Relaxed point defects in Zn5Te4S (Imm2)

Each is one defect in a periodic cell, named by the atoms that it adds and removes. Nearby atoms may have rearranged, and its site needn't be the most stable one. Unless it was free, the lattice is the bulk crystal's, which may come from another functional.

S in place of one Zn atom (S6Te20Zn24, charge +1, atomic moments summing to 0.6 μB), relaxed in r2SCAN+rVV10:
50
Lattice="-8.4081 0 5.9087 2.102 10.5294 2.9543 -4.2041 0 -11.8173" pbc="T T T"
Te -4.184 1.932 -10.142
Zn -6.253 1.809 -8.569
Te -6.328 4.063 -7.152
Te -2.094 8.512 -7.169
Zn -4.191 0 -5.918
Zn -4.206 4.228 -5.623
Zn -4.196 8.662 -5.61
Zn -8.395 4.188 -5.54
Te -8.399 1.961 -4.193
Te -4.2 2.017 -4.2
Te -8.4 6.4 -4.196
Te -4.225 6.415 -4.225
S -8.394 10.491 -4.184
S -4.184 10.5 -4.178
Zn -6.278 10.504 -2.969
Zn -10.524 1.82 -2.659
Zn -2.074 1.813 -2.691
Zn -2.129 6.357 -2.705
Zn -6.299 1.864 -2.635
Zn -10.45 6.25 -2.618
Zn -6.298 6.298 -2.647
Te -2.191 4.129 -1.308
Te -6.306 8.514 -1.252
Te -2.101 8.528 -1.255
S -2.106 0.019 -1.225
Te -10.51 4.065 -1.247
Te -6.282 4.106 -1.237
Zn -4.22 0.004 -0.015
S -0.028 4.682 0.028
Zn -8.403 4.222 0.29
Zn -8.402 8.65 0.315
Zn -4.205 8.682 0.289
Zn -0.007 8.725 0.29
Zn -4.243 4.231 0.384
Te -8.392 1.985 1.676
Te -4.184 1.988 1.725
Te -8.41 6.397 1.712
Te -4.195 6.445 1.713
S -8.405 10.502 1.731
S -4.198 10.522 1.723
Te -0.023 6.573 1.846
Zn -6.301 10.499 2.927
Zn -6.321 1.767 3.225
Zn -6.303 6.319 3.228
Zn -2.182 6.285 3.34
Te -6.213 4.079 4.577
Te -6.311 8.507 4.661
Te -2.102 8.539 4.658
Zn -4.21 8.644 6.213
Zn -6.292 10.494 8.821

Te in place of one Zn atom (S5Te21Zn24, charge +2), relaxed in r2SCAN+rVV10:
50
Lattice="-8.4081 0 5.9087 2.102 10.5294 2.9543 -4.2041 0 -11.8173" pbc="T T T"
Te -4.182 2.033 -10.036
Zn -6.413 1.837 -8.509
S -10.115 0.013 -7.21
Te -6.303 4.102 -7.183
Te -2.087 8.464 -7.075
Zn -8.173 0.006 -5.851
Zn -8.418 4.241 -5.633
Zn -4.214 4.222 -5.627
Zn -4.319 8.669 -5.554
Te -8.363 2.032 -4.227
Te -4.228 2.012 -4.235
Te -8.369 6.421 -4.216
Te -4.205 6.405 -4.22
S -4.093 10.518 -4.185
Zn -2.031 10.521 -2.938
Zn -10.485 6.236 -2.761
Zn -2.16 1.894 -2.683
Zn -2.124 6.3 -2.656
Zn -10.355 1.839 -2.604
Zn -6.3 1.891 -2.636
Zn -6.302 6.29 -2.643
S -6.438 0.006 -1.254
Te -10.521 4.106 -1.267
Te -2.131 4.105 -1.252
Te -6.269 8.516 -1.269
Te -2.141 8.511 -1.272
S -10.481 0.001 -1.211
Te -6.304 4.111 -1.226
Zn -8.434 -0.001 0.046
Zn -4.484 0.01 0.022
Zn -0.003 4.267 0.204
Zn -8.405 4.195 0.31
Zn -4.209 4.278 0.31
Zn -0.077 8.625 0.281
Zn -4.211 8.652 0.325
Zn -8.264 8.692 0.359
Te -4.195 2.026 1.659
Te -8.441 6.423 1.692
Te -4.238 6.437 1.736
Te -0.019 6.396 1.712
S -0.394 10.524 1.655
Te -8.403 1.994 1.755
Zn -6.245 1.912 3.234
Zn -2.136 6.29 3.232
Zn -6.338 6.354 3.266
Te -6.303 4.129 4.639
Te -2.1 8.515 4.608
Te -6.315 8.548 4.73
Zn -4.142 8.644 6.2
Te -6.325 10.526 8.654

Te in place of one Zn atom (S5Te21Zn24, charge +1, atomic moments summing to 0.6 μB), relaxed in r2SCAN+rVV10:
50
Lattice="-8.4081 0 5.9087 2.102 10.5294 2.9543 -4.2041 0 -11.8173" pbc="T T T"
Te -4.17 2.041 -10.053
Zn -6.393 1.807 -8.538
S -10.089 0.03 -7.243
Te -6.314 4.086 -7.2
Te -2.084 8.451 -7.051
Zn -8.406 4.235 -5.617
Zn -4.226 4.229 -5.647
Zn -4.222 8.631 -5.575
Te -4.253 2.016 -4.259
Te -8.358 2.01 -4.22
Te -8.395 6.407 -4.182
Te -4.228 6.384 -4.2
S -4.1 10.5 -4.189
Zn -2.04 10.506 -2.952
Zn -6.074 10.505 -2.897
Zn -2.192 1.921 -2.694
Zn -10.503 6.297 -2.656
Zn -2.125 6.298 -2.67
Zn -10.369 1.813 -2.605
Zn -6.297 1.879 -2.623
Zn -6.306 6.288 -2.629
S -2.523 0.023 -1.336
Te -10.523 4.086 -1.267
Te -2.15 8.504 -1.269
Te -6.313 4.104 -1.215
Te -2.115 4.12 -1.245
Te -6.294 8.509 -1.244
Zn 0.001 4.277 0.247
Zn -8.423 4.194 0.32
Zn -4.203 4.284 0.301
Zn -8.354 8.631 0.346
Zn -4.229 8.649 0.322
Zn -0.092 8.637 0.301
Te -4.182 2.025 1.634
Te -8.413 1.989 1.743
Te -8.401 6.392 1.743
Te -4.223 6.436 1.747
Te 0.003 6.415 1.724
S -8.386 10.498 1.737
S -4.331 10.522 1.715
Zn -6.346 10.516 2.991
Zn -2.358 10.502 2.983
Zn -6.232 1.93 3.214
Zn -2.108 6.293 3.234
Zn -6.307 6.351 3.311
Te -2.086 8.5 4.641
Te -6.299 4.123 4.664
Te -6.32 8.56 4.752
Te -8.408 0.289 5.444
Zn -4.14 8.629 6.22

Zn in place of one S atom (S4Te20Zn26, charge +2), relaxed in r2SCAN+rVV10:
50
Lattice="-8.4081 0 5.9087 2.102 10.5294 2.9543 -4.2041 0 -11.8173" pbc="T T T"
Te -4.203 2.012 -10.157
Zn -6.279 1.819 -8.55
Te -6.297 4.077 -7.194
Te -2.096 8.492 -7.182
Zn -4.166 0.003 -5.94
Zn -8.382 4.205 -5.638
Zn -4.214 4.236 -5.628
Zn -4.202 8.675 -5.616
S -8.212 10.524 -4.269
Te -8.414 1.999 -4.234
Te -4.258 1.995 -4.21
Te -8.389 6.379 -4.226
Te -4.207 6.429 -4.223
S -4.145 10.505 -4.192
Zn -6.177 10.515 -2.953
Zn -2.095 2.219 -2.858
Zn -10.499 1.887 -2.659
Zn -10.448 6.258 -2.666
Zn -6.305 6.313 -2.68
Zn -2.121 6.351 -2.668
Zn -9.885 10.51 -2.724
Zn -6.361 1.921 -2.635
S -10.55 -0.001 -1.276
S -6.501 0 -1.283
Te -6.339 4.138 -1.256
Te -6.32 8.514 -1.276
Te -10.515 4.094 -1.237
Te -2.124 4.18 -1.19
Te -2.151 8.566 -1.235
Zn -2.111 0.003 -1.029
Zn 0.051 4.23 0.247
Zn -0.009 8.397 0.155
Zn -8.418 4.242 0.3
Zn -4.278 4.256 0.285
Zn -8.391 8.638 0.314
Zn -4.272 8.623 0.308
Te -8.354 1.993 1.691
Te -4.154 2.015 1.655
Te -8.415 6.42 1.727
Te -4.22 6.416 1.719
Te 0.027 6.372 1.741
Zn -6.445 10.528 2.932
Zn -6.251 1.913 3.246
Zn -2.118 6.25 3.214
Zn -6.312 6.317 3.244
Zn -2.712 10.503 3.195
Te -6.276 4.127 4.634
Te -2.089 8.474 4.617
Te -6.282 8.548 4.664
Zn -4.174 8.596 6.223

Zn in place of one S atom (S4Te20Zn26, charge -2), relaxed in r2SCAN+rVV10:
50
Lattice="-8.4081 0 5.9087 2.102 10.5294 2.9543 -4.2041 0 -11.8173" pbc="T T T"
Te -4.105 2.101 -9.987
Zn -6.301 1.851 -8.589
Te -6.359 4.105 -7.183
S -10.38 0.023 -7.079
Te -2.103 4.18 -7.085
Te -2.082 8.596 -7.077
Zn -8.418 4.226 -5.57
Zn -4.281 4.177 -5.623
Zn -4.22 8.644 -5.595
Te -8.379 1.993 -4.157
Te -4.18 1.985 -4.224
Te -4.21 6.359 -4.196
S -4.213 10.523 -4.186
Te -8.471 6.368 -4.089
Zn -1.903 1.268 -2.856
Zn -6.249 10.517 -2.922
Zn -2.173 10.495 -2.947
Zn -6.248 1.804 -2.643
Zn -2.111 6.025 -2.642
Zn -6.301 6.287 -2.643
Zn -10.633 6.386 -2.599
Zn -10.461 1.908 -2.519
Te -2.21 8.367 -1.379
Te -2.061 3.812 -1.256
Te -6.257 4.08 -1.255
Te -6.363 8.491 -1.224
Zn -0.176 9.354 -0.071
Zn -4.139 4.11 0.304
Zn -8.357 4.257 0.288
Zn -4.234 8.576 0.278
Zn -0.068 4.352 0.412
Zn -8.457 8.616 0.408
Te -8.26 2.02 1.623
Te -0.025 6.69 1.65
Te -4.204 1.891 1.695
Te -4.166 6.334 1.702
S -4.322 10.438 1.671
Te -8.354 6.364 1.801
S -8.431 10.513 1.782
Zn -0.006 10.406 2.16
Zn -2.233 10.275 2.85
Zn -6.3 10.485 2.945
Zn -6.226 1.88 3.307
Zn -6.22 6.271 3.31
Zn -2.045 6.35 3.268
Te -6.302 8.497 4.67
Te -6.348 4.105 4.753
Te -2.224 8.444 4.826
Zn -8.313 0.176 5.831
Zn -4.288 8.638 6.373

Zn in place of one S atom (S4Te20Zn26, charge -4), relaxed in r2SCAN+rVV10:
50
Lattice="-8.4081 0 5.9087 2.102 10.5294 2.9543 -4.2041 0 -11.8173" pbc="T T T"
Te -4.167 1.921 -10.006
Zn -6.352 1.874 -8.577
S -6.311 0 -7.151
Te -6.361 4.157 -7.195
S -10.411 0.015 -7.13
Te -2.046 8.587 -7.096
Zn -4.257 0.036 -5.882
Zn -4.278 4.123 -5.622
Zn -8.436 4.234 -5.602
Zn -4.208 8.635 -5.637
Te -8.433 2.005 -4.204
Te -4.116 2.001 -4.181
Te -4.211 6.366 -4.229
Te -8.465 6.385 -4.113
Zn -6.278 10.524 -2.976
Zn -6.263 1.884 -2.745
Zn -6.298 6.304 -2.66
Zn -2.128 6.181 -2.598
Zn -10.619 6.36 -2.566
Zn -10.519 1.885 -2.538
Zn -2.093 0.982 -1.952
Te -2.149 8.462 -1.357
S -6.402 0.043 -1.303
Te -2.059 3.96 -1.31
Te -6.242 4.109 -1.253
Te -10.482 4.142 -1.177
Te -6.325 8.52 -1.232
Zn -4.073 0.42 -0.464
Zn -0.132 0.335 -0.438
Zn -8.364 0.036 0.024
Zn 0.047 9.223 0.024
Zn -8.317 4.122 0.342
Zn -4.072 4.196 0.278
Zn -4.184 8.689 0.287
Zn -8.441 8.584 0.415
Zn -0.131 4.163 0.453
Te -4.275 2.034 1.75
Te -4.161 6.409 1.674
Te -0.005 6.425 1.664
Te -8.493 1.981 1.758
Te -8.374 6.325 1.772
S -8.401 10.503 1.773
Zn -0.022 9.477 2.423
Zn -6.372 1.883 3.258
Zn -6.236 6.235 3.256
Zn -2.056 6.428 3.268
Te -6.194 8.459 4.576
Te -2.147 8.614 4.699
Te -6.383 4.101 4.753
Zn -4.185 8.634 6.29

Zn in place of one S atom (S4Te20Zn26, charge +1, atomic moments summing to 0.5 μB), relaxed in r2SCAN+rVV10:
50
Lattice="-8.4081 0 5.9087 2.102 10.5294 2.9543 -4.2041 0 -11.8173" pbc="T T T"
Te -4.172 1.997 -10.132
Zn -6.287 1.845 -8.585
Te -6.304 4.076 -7.171
Te -2.098 8.556 -7.203
Zn -12.325 0.033 -5.974
Zn -4.192 0 -5.932
Zn -8.401 4.215 -5.623
Zn -4.205 4.218 -5.619
Zn -4.202 8.667 -5.633
Te -8.396 2 -4.225
Te -4.243 1.985 -4.188
Te -8.404 6.395 -4.215
Te -4.205 6.418 -4.216
S -8.226 10.526 -4.225
S -4.151 10.519 -4.205
Zn -6.191 10.518 -2.958
Zn -2.072 2.19 -2.822
Zn -10.487 1.878 -2.653
Zn -6.309 6.307 -2.677
Zn -2.114 6.313 -2.667
Zn -6.356 1.88 -2.616
Zn -10.466 6.301 -2.63
Te -6.325 8.512 -1.274
Te -2.17 8.537 -1.251
Te -10.503 4.101 -1.235
Te -6.31 4.123 -1.249
Te -2.113 4.162 -1.166
Zn -0.055 8.447 0.202
Zn -8.402 4.245 0.303
Zn -4.259 4.225 0.335
Zn 0.05 4.207 0.294
Zn -4.279 8.633 0.316
Zn -8.42 8.657 0.292
Te -4.164 1.958 1.636
Te -8.334 1.997 1.699
Te -8.406 6.43 1.727
Te -4.208 6.415 1.742
S -8.451 10.525 1.7
S -4.391 10.51 1.699
Te 0.014 6.387 1.757
Zn 0.015 10.516 1.966
Zn -6.431 10.518 2.949
Zn -2.374 10.472 2.87
Zn -6.221 1.871 3.256
Zn -6.311 6.328 3.266
Zn -2.109 6.286 3.28
Te -6.288 4.118 4.638
Te -2.112 8.523 4.629
Te -6.312 8.553 4.696
Zn -4.18 8.64 6.232

Zn in place of one S atom (S4Te20Zn26, charge -1, atomic moments summing to 0.5 μB), relaxed in r2SCAN+rVV10:
50
Lattice="-8.4081 0 5.9087 2.102 10.5294 2.9543 -4.2041 0 -11.8173" pbc="T T T"
Te -4.158 2.09 -10.004
Zn -6.322 1.858 -8.558
Te -6.354 4.133 -7.194
Te -2.055 8.509 -7.039
Zn -12.471 0.03 -5.771
Zn -8.408 4.23 -5.576
Zn -4.271 4.207 -5.647
Zn -4.215 8.635 -5.582
Te -4.257 1.982 -4.276
Te -8.408 1.988 -4.185
Te -4.203 6.362 -4.179
S -4.221 10.512 -4.193
Te -8.443 6.385 -4.114
S -8.344 10.522 -4.108
Zn -2.159 10.465 -2.969
Zn -2.073 1.285 -2.946
Zn -6.263 10.505 -2.929
Zn -6.297 1.826 -2.653
Zn -10.626 6.35 -2.657
Zn -10.483 1.878 -2.558
Zn -2.107 6.063 -2.617
Zn -6.299 6.289 -2.632
Te -2.08 3.8 -1.275
Te -6.272 4.078 -1.252
Te -2.153 8.399 -1.334
Te -10.515 4.157 -1.215
Te -6.319 8.499 -1.219
Zn -0.03 9.326 -0.089
Zn -4.146 4.127 0.284
Zn -8.37 4.245 0.282
Zn -4.197 8.595 0.298
Zn -0.082 4.343 0.379
Zn -8.384 8.605 0.419
Te -8.323 2.007 1.643
Te -0.015 6.683 1.616
Te -4.175 6.34 1.683
S -4.234 10.472 1.687
Te -4.267 1.971 1.783
Te -8.365 6.35 1.796
S -8.401 10.507 1.769
Zn 0.007 10.455 2.169
Zn -6.252 10.499 2.933
Zn -2.258 10.449 3.051
Zn -2.046 6.339 3.203
Zn -6.23 6.233 3.28
Zn -6.34 1.876 3.363
Te -6.235 8.489 4.624
Te -6.349 4.11 4.767
Te -2.171 8.45 4.766
Zn -4.243 8.638 6.336

Zn in place of one S atom (S4Te20Zn26, charge -3, atomic moments summing to 0.5 μB), loosely relaxed in r2SCAN+rVV10:
50
Lattice="-8.4081 0 5.9087 2.102 10.5294 2.9543 -4.2041 0 -11.8173" pbc="T T T"
Te -4.157 1.99 -10.045
Zn -6.337 1.869 -8.604
S -6.316 0.011 -7.16
Te -6.361 4.13 -7.203
S -10.395 0.02 -7.102
Te -2.041 8.585 -7.047
Zn -8.361 -0.001 -5.907
Zn -4.276 0.035 -5.893
Zn -4.287 4.114 -5.622
Zn -8.429 4.235 -5.602
Zn -4.218 8.644 -5.616
Te -8.408 2.009 -4.194
Te -4.116 1.991 -4.166
Te -4.232 6.351 -4.233
Te -8.479 6.378 -4.103
Zn -6.248 1.868 -2.715
Zn -2.139 6.121 -2.653
Zn -6.309 6.302 -2.653
Zn -10.505 1.877 -2.569
Zn -10.619 6.369 -2.555
Zn -1.96 1.142 -2.012
Te -2.19 8.426 -1.391
S -6.394 0.009 -1.296
Te -6.261 4.103 -1.255
Te -2.062 3.928 -1.24
Te -10.511 4.134 -1.197
Te -6.336 8.514 -1.232
Zn -0.046 9.527 -0.271
Zn -4.176 0.019 -0.245
Zn -8.358 0.032 0.017
Zn -8.349 4.158 0.313
Zn -4.135 4.174 0.3
Zn -4.203 8.662 0.283
Zn -8.414 8.613 0.437
Zn -0.068 4.292 0.456
Te -8.438 2.003 1.74
Te -4.255 1.96 1.7
Te -4.156 6.393 1.684
Te -0.004 6.625 1.687
Te -8.372 6.333 1.769
S -8.407 10.523 1.782
Zn 0.023 9.578 2.171
Zn -6.326 1.869 3.262
Zn -6.236 6.242 3.257
Zn -2.052 6.401 3.287
Te -6.23 8.476 4.587
Te -6.364 4.106 4.741
Te -2.2 8.546 4.779
Zn -8.427 0.113 5.684
Zn -4.253 8.639 6.34

Zn in place of one Te atom (S5Te19Zn26, charge +2), relaxed in r2SCAN+rVV10:
50
Lattice="-8.4081 0 5.9087 2.102 10.5294 2.9543 -4.2041 0 -11.8173" pbc="T T T"
Te -4.181 1.937 -10.097
Zn -6.321 1.828 -8.584
S -10.478 0.005 -7.173
Te -2.145 8.532 -7.219
Te -6.279 4.066 -7.149
Zn -4.207 0.033 -5.94
Zn -8.423 4.198 -5.605
Zn -4.186 4.241 -5.575
Zn -4.196 8.652 -5.586
Te -8.427 6.426 -4.261
Te -8.38 1.987 -4.239
Te -4.195 2.016 -4.197
Te -4.209 6.426 -4.184
S -4.188 10.521 -4.199
Zn -6.278 10.513 -2.981
Zn -10.453 1.813 -2.667
Zn -6.303 1.878 -2.658
Zn -6.325 6.314 -2.657
Zn -2.069 6.343 -2.692
Zn -2.096 1.965 -2.626
Zn -10.319 6.288 -2.544
Te -10.521 4.076 -1.261
Te -6.31 4.12 -1.271
Te -6.314 8.527 -1.265
Te -2.136 8.536 -1.259
S -6.325 0.021 -1.235
S -2.098 0.066 -1.212
Te -2.124 4.206 -1.211
Zn -8.407 0.024 -0.026
Zn -4.248 0.031 -0.047
Zn -0.01 9.155 -0.004
Zn 0.006 4.033 0.204
Zn -8.376 4.238 0.288
Zn -4.246 4.223 0.307
Zn -8.418 8.659 0.279
Zn -4.232 8.711 0.306
Te -8.414 2.031 1.698
Te -4.213 2.006 1.696
Te -8.396 6.423 1.678
Te -4.182 6.435 1.679
S -8.41 10.502 1.709
Zn -0.028 5.626 2.258
Zn -6.311 1.871 3.243
Zn -6.313 6.311 3.217
Zn -2.318 6.29 3.416
Te -6.284 8.522 4.64
Te -2.051 8.547 4.601
Te -6.302 4.147 4.652
Zn -4.176 8.696 6.178
Zn -6.25 10.507 8.779

Zn in place of one Te atom (S5Te19Zn26, charge -2), relaxed in r2SCAN+rVV10:
50
Lattice="-8.4081 0 5.9087 2.102 10.5294 2.9543 -4.2041 0 -11.8173" pbc="T T T"
Te -4.204 1.966 -10.109
Zn -2.107 10.495 -8.837
Zn -6.319 1.928 -8.552
Zn -2.965 6.247 -8.403
S -6.355 0.052 -7.137
Te -6.346 4.147 -7.122
Te -2.14 8.483 -7.125
Zn -4.241 4.183 -5.59
Zn -8.486 4.272 -5.606
Zn -4.249 8.721 -5.588
Te -8.418 2.01 -4.198
Te -4.208 1.969 -4.211
Te -4.289 6.419 -4.189
S -8.418 10.493 -4.192
Te -8.8 6.395 -4.112
Zn -2.132 10.513 -3.014
Zn -6.334 10.518 -2.944
Zn -2.076 1.929 -2.694
Zn -6.529 6.311 -2.748
Zn -2.101 6.313 -2.669
Zn -10.532 1.859 -2.632
Zn -6.301 1.873 -2.643
Te -2.038 4.114 -1.283
Te -6.273 4.151 -1.263
Te -6.314 8.489 -1.25
Te -2.058 8.556 -1.32
S -2.063 0.118 -1.236
Te -10.52 4.085 -1.207
Zn -8.38 4.225 0.283
Zn -4.123 4.308 0.274
Zn -8.423 8.633 0.316
Zn -4.139 8.576 0.268
Zn 0.086 4.297 0.411
Zn -0.037 8.633 0.541
Zn 0.002 6.435 1.255
Te -8.367 1.964 1.644
Te -4.178 2.022 1.628
Te -8.314 6.391 1.729
S -8.397 10.509 1.707
S -4.152 10.497 1.667
Te -3.819 6.421 1.782
Zn -6.246 10.456 2.9
Zn -2.055 10.514 2.918
Zn -6.256 1.815 3.212
Zn -6.072 6.288 3.21
Zn -1.274 6.358 3.418
Te -6.297 4.043 4.571
Te -6.355 8.509 4.617
Te -2.142 8.553 4.691
Zn -4.29 8.583 6.221

Zn in place of one Te atom (S5Te19Zn26, charge -4), relaxed in r2SCAN+rVV10:
50
Lattice="-8.4081 0 5.9087 2.102 10.5294 2.9543 -4.2041 0 -11.8173" pbc="T T T"
Te -4.188 1.945 -10.058
Zn -2.106 10.497 -8.81
Zn -6.328 1.914 -8.532
Te -6.322 4.197 -7.233
Te -2.091 8.451 -7.159
Zn -4.214 4.233 -5.707
Zn -4.237 8.665 -5.683
Zn -8.376 4.232 -5.645
Te -4.207 1.998 -4.305
Te -8.413 1.98 -4.201
Te -8.377 6.399 -4.177
Te -4.143 6.412 -4.223
S -8.439 10.512 -4.168
S -4.311 10.519 -4.237
Zn -2.195 10.435 -3.027
Zn -6.354 10.498 -2.979
Zn -10.802 6.282 -2.931
Zn -6.265 1.867 -2.692
Zn -2.131 1.96 -2.688
Zn -6.264 6.304 -2.719
Zn -10.504 1.849 -2.565
Zn -2.091 6.331 -2.594
Te -10.461 4.132 -1.265
Te -6.281 4.113 -1.259
S -2.065 0.167 -1.189
Te -2.057 4.118 -1.243
Te -6.325 8.511 -1.247
Te -2.025 8.555 -1.234
Zn -8.403 4.169 0.316
Zn -4.153 4.278 0.287
Zn -4.166 8.616 0.258
Zn -8.468 8.701 0.336
Zn 0.035 4.357 0.565
Zn -0.059 8.573 0.803
Zn 0.032 6.41 1.531
Te -8.367 1.931 1.702
Te -4.206 2.02 1.673
Te -8.426 6.392 1.708
Te -4.286 6.43 1.741
S -4.095 10.521 1.662
S -8.387 10.516 1.792
Zn -1.815 6.411 2.9
Zn -6.204 10.378 2.931
Zn -2.037 10.517 2.95
Zn -6.271 1.869 3.287
Zn -6.353 6.292 3.324
Te -2.163 8.517 4.644
Te -6.324 4.053 4.684
Te -6.421 8.504 4.732
Zn -4.242 8.637 6.193

Zn in place of one Te atom (S5Te19Zn26, charge +1, atomic moments summing to 0.5 μB), relaxed in r2SCAN+rVV10:
50
Lattice="-8.4081 0 5.9087 2.102 10.5294 2.9543 -4.2041 0 -11.8173" pbc="T T T"
Te -4.197 1.983 -10.139
Zn -6.3 1.861 -8.582
S -10.498 0.007 -7.152
Te -6.302 4.097 -7.151
Te -2.151 8.538 -7.174
S -6.291 0.016 -7.139
Zn -8.387 0.005 -5.923
Zn -4.207 0.008 -5.922
Zn -8.42 4.206 -5.614
Zn -4.225 4.215 -5.592
Zn -4.217 8.668 -5.562
Te -8.404 1.996 -4.209
Te -4.201 1.995 -4.195
Te -8.533 6.396 -4.2
Te -4.242 6.411 -4.185
Zn -10.519 1.822 -2.669
Zn -6.306 1.877 -2.651
Zn -6.377 6.302 -2.662
Zn -2.083 6.269 -2.708
Zn -2.098 1.907 -2.639
Zn -10.527 6.302 -2.528
Te -6.314 8.521 -1.261
Te -2.144 8.484 -1.275
S -6.319 0 -1.246
S -2.097 0.01 -1.217
Te -10.543 4.076 -1.248
Te -6.294 4.119 -1.249
Te -2.087 4.129 -1.237
Zn -8.405 0.003 -0.029
Zn -4.249 0.018 -0.027
Zn -0.019 9.091 -0.005
Zn 0.075 4.197 0.231
Zn -8.394 4.224 0.282
Zn -4.195 4.247 0.303
Zn -8.423 8.659 0.288
Zn -4.227 8.653 0.326
Te -8.407 1.997 1.692
Te -4.19 2.011 1.672
Te -8.376 6.414 1.681
Te -4.055 6.425 1.736
S -8.414 10.504 1.719
Zn -0.05 5.926 1.922
Zn -6.285 1.853 3.22
Zn -6.25 6.284 3.189
Zn -1.997 6.368 3.403
Te -6.265 4.1 4.599
Te -6.279 8.494 4.645
Te -2.107 8.588 4.694
Zn -4.214 8.658 6.256
Zn -6.262 10.526 8.826

Zn in place of one Te atom (S5Te19Zn26, charge -1, atomic moments summing to 0.5 μB), relaxed in r2SCAN+rVV10:
50
Lattice="-8.4081 0 5.9087 2.102 10.5294 2.9543 -4.2041 0 -11.8173" pbc="T T T"
Te -4.206 2.033 -10.138
Zn -2.108 10.515 -8.861
Zn -6.314 1.924 -8.554
Zn -2.937 6.285 -8.351
S -6.348 0.062 -7.125
Te -6.338 4.122 -7.086
Te -2.12 4.096 -7.11
Te -2.15 8.532 -7.114
Zn -4.229 0.013 -5.964
Zn -8.438 0.004 -5.888
Zn -4.223 4.17 -5.557
Zn -8.467 4.295 -5.557
Zn -4.252 8.733 -5.565
Te -8.412 2.019 -4.187
Te -4.202 1.959 -4.18
Te -4.297 6.419 -4.191
S -8.415 10.507 -4.19
Te -8.795 6.41 -4.074
Zn -2.069 1.841 -2.668
Zn -6.508 6.305 -2.72
Zn -2.111 6.294 -2.701
Zn -10.531 1.871 -2.643
Zn -6.3 1.873 -2.627
Te -2.093 4.092 -1.308
Te -2.102 8.538 -1.344
Te -6.28 4.145 -1.247
Te -6.306 8.496 -1.242
Zn 0.024 4.279 0.234
Zn -8.384 4.235 0.291
Zn -4.149 4.3 0.295
Zn -8.416 8.644 0.315
Zn -4.15 8.582 0.301
Zn 0.004 8.615 0.264
Zn 0.001 6.454 1.281
Te -4.177 2.009 1.639
Te -8.375 1.98 1.666
Te -8.319 6.403 1.732
S -8.408 10.525 1.708
S -4.164 10.501 1.687
S 0.027 10.508 1.691
Te -3.81 6.412 1.79
Zn -6.261 10.505 2.896
Zn -2.066 10.494 2.929
Zn -6.262 1.821 3.22
Zn -6.079 6.295 3.19
Zn -1.292 6.293 3.457
Te -6.273 4.08 4.592
Te -6.278 8.523 4.586
Te -2.123 8.522 4.694
Zn -4.258 8.577 6.258

Zn in place of one Te atom (S5Te19Zn26, charge -3, atomic moments summing to 0.5 μB), relaxed in r2SCAN+rVV10:
50
Lattice="-8.4081 0 5.9087 2.102 10.5294 2.9543 -4.2041 0 -11.8173" pbc="T T T"
Te -4.191 1.964 -10.085
Zn -2.105 10.489 -8.816
Zn -2.906 6.229 -8.571
Zn -6.324 1.939 -8.541
S -6.368 0.044 -7.146
Te -6.331 4.172 -7.146
Te -2.125 8.461 -7.136
Zn -4.219 4.188 -5.622
Zn -8.438 4.29 -5.608
Zn -4.234 8.717 -5.613
Te -8.422 2.011 -4.195
Te -4.223 1.973 -4.231
Te -4.228 6.417 -4.213
S -8.422 10.495 -4.177
Te -8.665 6.398 -4.095
Zn -2.149 10.5 -3.018
Zn -6.34 10.513 -2.941
Zn -6.428 6.296 -2.767
Zn -2.114 1.94 -2.685
Zn -2.109 6.318 -2.654
Zn -10.516 1.859 -2.592
Zn -6.303 1.878 -2.643
Te -6.261 4.139 -1.251
Te -2.047 4.117 -1.277
Te -6.307 8.489 -1.25
Te -2.07 8.566 -1.303
S -2.066 0.135 -1.218
Te -10.496 4.095 -1.218
Zn -8.377 4.191 0.287
Zn -4.122 4.319 0.289
Zn -8.432 8.647 0.307
Zn -4.155 8.573 0.286
Zn 0.091 4.298 0.434
Zn -0.062 8.632 0.596
Zn -0.011 6.431 1.245
Te -4.183 2.026 1.636
Te -8.373 1.951 1.679
Te -8.373 6.382 1.709
S -8.394 10.5 1.736
S -4.143 10.508 1.672
Te -3.971 6.426 1.803
Zn -6.234 10.437 2.928
Zn -2.055 10.511 2.932
Zn -6.252 1.815 3.232
Zn -6.182 6.287 3.204
Zn -1.301 6.4 3.268
Te -6.288 4.039 4.595
Te -6.382 8.502 4.643
Te -2.149 8.549 4.697
Zn -4.289 8.582 6.223
